Relaxed crystal structures

KCaF3 (Pm-3m), relaxed in r2SCAN:
{"group": "Pm-3m", "cell": {"a": 4.416}, "sites": [["K", "1a", 0, 0, 0], ["Ca", "1b", 0.5, 0.5, 0.5], ["F", "3c", 0, 0.5, 0.5]]}

CaAlF5 (C2/c), relaxed in r2SCAN:
{"group": "C2/c", "cell": {"a": 8.722, "b": 6.311, "c": 7.323, "beta": 114.97}, "sites": [["Al", "4a", 0, 0, 0], ["Ca", "4e", 0, 0.5448, 0.25], ["F", "4e", 0, 0.9402, 0.25], ["F", "8f", -0.0127, 0.2836, 0.0273], ["F", "8f", 0.2219, 1.0192, 0.114]]}

CaBeF4 (I41/amd), relaxed in r2SCAN:
{"group": "I4_1/amd", "origin": 2, "cell": {"a": 6.908, "c": 6.027}, "sites": [["Ca", "4a", 0, 0.75, 0.125], ["Be", "4b", 0, 0.25, 0.375], ["F", "16h", 0, 0.0739, 0.2142]]}

CaBeF4 (I41/a), relaxed in r2SCAN:
{"group": "I4_1/a", "origin": 2, "cell": {"a": 4.834, "c": 11.097}, "sites": [["Be", "4a", 0, 0.25, 0.125], ["Ca", "4b", 0, 0.25, 0.625], ["F", "16f", 0.1255, 0.0052, 0.1993]]}

Li3CaF5 (Cmcm), relaxed in r2SCAN:
{"group": "Cmcm", "cell": {"a": 3.88, "b": 23.757, "c": 3.902}, "sites": [["Ca", "4c", 0, 0.3077, 0.25], ["Li", "4c", 0, 0.1225, 0.25], ["Li", "4c", 0, 0.9542, 0.25], ["Li", "4c", 0, 0.5414, 0.25], ["F", "4c", 0, 0.7506, 0.25], ["F", "4c", 0, 0.8636, 0.25], ["F", "4c", 0, 0.6382, 0.25], ["F", "4c", 0, 0.4591, 0.25], ["F", "4c", 0, 0.0452, 0.25]]}

Li3CaF5 (Immm), relaxed in r2SCAN:
{"group": "Immm", "cell": {"a": 3.936, "b": 5.766, "c": 16.51}, "sites": [["Ca", "4i", 0, 0, 0.2034], ["Li", "2a", 0, 0, 0], ["Li", "2d", 0.5, 0, 0.5], ["Li", "8l", 0, 0.2433, 0.4187], ["F", "2b", 0, 0.5, 0.5], ["F", "2c", 0.5, 0.5, 0], ["F", "8l", 0, 0.2397, 0.0824], ["F", "8l", 0, 0.2714, 0.3065]]}

Li2CaF4 (P4/nmm), relaxed in r2SCAN:
{"group": "P4/nmm", "origin": 1, "cell": {"a": 3.868, "c": 9.951}, "sites": [["Ca", "2c", 0, 0.5, 0.1381], ["Li", "2c", 0, 0.5, 0.6943], ["Li", "2b", 0, 0, 0.5], ["F", "2a", 0, 0, 0], ["F", "4f", 0, 0, 0.2702], ["F", "2c", 0, 0.5, 0.5118]]}

Li3CaF5 (Cmcm), relaxed in r2SCAN:
{"group": "Cmcm", "cell": {"a": 3.066, "b": 9.474, "c": 12.018}, "sites": [["Li", "4a", 0, 0, 0], ["Li", "8f", 0, 0.2698, 0.0967], ["Ca", "4c", 0, 0.5288, 0.25], ["F", "4c", 0, 0.2001, 0.25], ["F", "8f", 0, 0.3609, 0.5545], ["F", "8f", 0, 0.0854, 0.6388]]}
